Relaxed crystal structures

KSc5S6 (P-3m1), relaxed in r2SCAN:
{"group": "P-3m1", "cell": {"a": 3.729, "c": 19.248}, "sites": [["K", "1a", 0, 0, 0], ["S", "2d", "1/3", "2/3", 0.1165], ["Sc", "2d", "2/3", "1/3", 0.1896], ["S", "2c", 0, 0, 0.2686], ["Sc", "2d", "1/3", "2/3", 0.3461], ["S", "2d", "2/3", "1/3", 0.4231], ["Sc", "1b", 0, 0, 0.5]]}

TlSc5S6 (P-3m1), relaxed in r2SCAN:
{"group": "P-3m1", "cell": {"a": 3.69, "c": 20.229}, "sites": [["Tl", "1a", 0, 0, 0], ["S", "2d", "1/3", "2/3", 0.1319], ["Sc", "2d", "2/3", "1/3", 0.1992], ["S", "2c", 0, 0, 0.2773], ["Sc", "2d", "1/3", "2/3", 0.3528], ["S", "2d", "2/3", "1/3", 0.4262], ["Sc", "1b", 0, 0, 0.5]]}

Sc3Nb2N4S2 (R-3m), relaxed in r2SCAN:
{"group": "R-3m", "cell": {"a": 3.178, "c": 50.658}, "sites": [["Sc", "3a", 0, 0, 0], ["N", "6c", 0, 0, 0.359], ["Sc", "6c", 0, 0, 0.7178], ["N", "6c", 0, 0, 0.0767], ["Nb", "6c", 0, 0, 0.4355], ["S", "6c", 0, 0, 0.134]]}

RbSc6N3S4 (P-3m1), relaxed in r2SCAN:
{"group": "P-3m1", "cell": {"a": 3.428, "c": 22.164}, "sites": [["Rb", "1a", 0, 0, 0], ["S", "2d", "1/3", "2/3", 0.1114], ["Sc", "2d", "2/3", "1/3", 0.1804], ["N", "2c", 0, 0, 0.2406], ["Sc", "2d", "1/3", "2/3", 0.2906], ["S", "2d", "2/3", "1/3", 0.3691], ["Sc", "2d", "1/3", "2/3", 0.4471], ["N", "1b", 0, 0, 0.5]]}

Tl2Sc6N3S2 (P-3m1), relaxed in r2SCAN:
{"group": "P-3m1", "cell": {"a": 3.359, "c": 21.406}, "sites": [["Tl", "2d", "1/3", "2/3", 0.0587], ["Sc", "2d", "2/3", "1/3", 0.172], ["N", "2c", 0, 0, 0.2258], ["Sc", "2d", "1/3", "2/3", 0.281], ["S", "2d", "2/3", "1/3", 0.3631], ["Sc", "2d", "1/3", "2/3", 0.4444], ["N", "1b", 0, 0, 0.5]]}

Bi2Sc6N3S2 (P-3m1), relaxed in r2SCAN:
{"group": "P-3m1", "cell": {"a": 3.355, "c": 23.167}, "sites": [["Bi", "2d", "1/3", "2/3", 0.087], ["Sc", "2d", "2/3", "1/3", 0.1955], ["N", "2c", 0, 0, 0.2467], ["Sc", "2d", "1/3", "2/3", 0.2976], ["S", "2d", "2/3", "1/3", 0.3733], ["Sc", "2d", "1/3", "2/3", 0.4487], ["N", "1b", 0, 0, 0.5]]}

Pb2Sc6N3S2 (P-3m1), relaxed in r2SCAN:
{"group": "P-3m1", "cell": {"a": 3.341, "c": 23.076}, "sites": [["Pb", "2d", "1/3", "2/3", 0.0779], ["Sc", "2d", "2/3", "1/3", 0.1932], ["N", "2c", 0, 0, 0.2456], ["Sc", "2d", "1/3", "2/3", 0.2962], ["S", "2d", "2/3", "1/3", 0.3727], ["Sc", "2d", "1/3", "2/3", 0.4483], ["N", "1b", 0, 0, 0.5]]}

Pb2Sc6N3S2 (R-3m), relaxed in r2SCAN:
{"group": "R-3m", "cell": {"a": 3.351, "c": 66.721}, "sites": [["Pb", "6c", 0, 0, 0.0235], ["Sc", "6c", 0, 0, 0.7274], ["N", "6c", 0, 0, 0.4121], ["Sc", "6c", 0, 0, 0.0962], ["S", "6c", 0, 0, 0.7894], ["Sc", "6c", 0, 0, 0.1488], ["N", "3b", 0, 0, 0.5]]}

Hg2Sc6N3S2 (P-3m1), relaxed in r2SCAN:
{"group": "P-3m1", "cell": {"a": 3.335, "c": 21.205}, "sites": [["Hg", "2d", "1/3", "2/3", 0.0576], ["Sc", "2d", "2/3", "1/3", 0.1657], ["N", "2c", 0, 0, 0.2226], ["Sc", "2d", "1/3", "2/3", 0.2781], ["S", "2d", "2/3", "1/3", 0.3612], ["Sc", "2d", "1/3", "2/3", 0.4437], ["N", "1b", 0, 0, 0.5]]}

Pb2Sc9N6S2 (P-3m1), relaxed in r2SCAN:
{"group": "P-3m1", "cell": {"a": 3.295, "c": 30.146}, "sites": [["Pb", "2c", 0, 0, 0.0531], ["Sc", "2d", "1/3", "2/3", 0.1382], ["N", "2d", "2/3", "1/3", 0.1755], ["Sc", "2c", 0, 0, 0.2191], ["N", "2d", "1/3", "2/3", 0.2635], ["Sc", "2d", "2/3", "1/3", 0.3004], ["S", "2c", 0, 0, 0.3596], ["Sc", "2d", "2/3", "1/3", 0.4187], ["N", "2d", "1/3", "2/3", 0.456], ["Sc", "1b", 0, 0, 0.5]]}

Pb2Sc9N6S2 (P-3m1), relaxed in PBEsol:
{"group": "P-3m1", "cell": {"a": 3.265, "c": 29.936}, "sites": [["Pb", "2c", 0, 0, 0.0528], ["Sc", "2d", "1/3", "2/3", 0.1384], ["N", "2d", "2/3", "1/3", 0.1753], ["Sc", "2c", 0, 0, 0.2193], ["N", "2d", "1/3", "2/3", 0.2633], ["Sc", "2d", "2/3", "1/3", 0.3006], ["S", "2c", 0, 0, 0.3597], ["Sc", "2d", "2/3", "1/3", 0.4187], ["N", "2d", "1/3", "2/3", 0.4561], ["Sc", "1b", 0, 0, 0.5]]}

Pb2Sc12N8S3 (P-6m2), relaxed in r2SCAN:
{"group": "P-6m2", "cell": {"a": 3.296, "c": 38.655}, "sites": [["Pb", "2g", 0, 0, 0.0417], ["Sc", "2h", "1/3", "2/3", 0.1082], ["N", "2i", "2/3", "1/3", 0.1373], ["Sc", "2g", 0, 0, 0.1714], ["N", "2h", "1/3", "2/3", 0.206], ["Sc", "2i", "2/3", "1/3", 0.2348], ["S", "2g", 0, 0, 0.2811], ["Sc", "2i", "2/3", "1/3", 0.3271], ["N", "2h", "1/3", "2/3", 0.3562], ["Sc", "2g", 0, 0, 0.3905], ["N", "2i", "2/3", "1/3", 0.4248], ["Sc", "2h", "1/3", "2/3", 0.4539], ["S", "1b", 0, 0, 0.5]]}

Pb2Sc14N10S3 (P-6m2), relaxed in r2SCAN:
{"group": "P-6m2", "cell": {"a": 3.281, "c": 43.78}, "sites": [["Pb", "2g", 0, 0, 0.0365], ["Sc", "2h", "1/3", "2/3", 0.0952], ["N", "2i", "2/3", "1/3", 0.1208], ["Sc", "2g", 0, 0, 0.1511], ["N", "2h", "1/3", "2/3", 0.1815], ["Sc", "2i", "2/3", "1/3", 0.2071], ["S", "2g", 0, 0, 0.248], ["Sc", "2i", "2/3", "1/3", 0.2889], ["N", "2h", "1/3", "2/3", 0.314], ["Sc", "2g", 0, 0, 0.3458], ["N", "2i", "2/3", "1/3", 0.3739], ["Sc", "2h", "1/3", "2/3", 0.4022], ["N", "2g", 0, 0, 0.434], ["Sc", "2i", "2/3", "1/3", 0.459], ["S", "1d", "1/3", "2/3", 0.5]]}

Pb2Sc14N10S3 (P-6m2), relaxed in r2SCAN:
{"group": "P-6m2", "cell": {"a": 3.304, "c": 45.172}, "sites": [["S", "2g", 0, 0, 0.0405], ["Sc", "2h", "1/3", "2/3", 0.0724], ["N", "2i", "2/3", "1/3", 0.1065], ["Sc", "2g", 0, 0, 0.1292], ["N", "2h", "1/3", "2/3", 0.1638], ["Sc", "2i", "2/3", "1/3", 0.1857], ["Pb", "2g", 0, 0, 0.2414], ["Sc", "2i", "2/3", "1/3", 0.2965], ["N", "2h", "1/3", "2/3", 0.3201], ["Sc", "2g", 0, 0, 0.3511], ["N", "2i", "2/3", "1/3", 0.3782], ["Sc", "2h", "1/3", "2/3", 0.4056], ["N", "2g", 0, 0, 0.4363], ["Sc", "2i", "2/3", "1/3", 0.4604], ["S", "1d", "1/3", "2/3", 0.5]]}
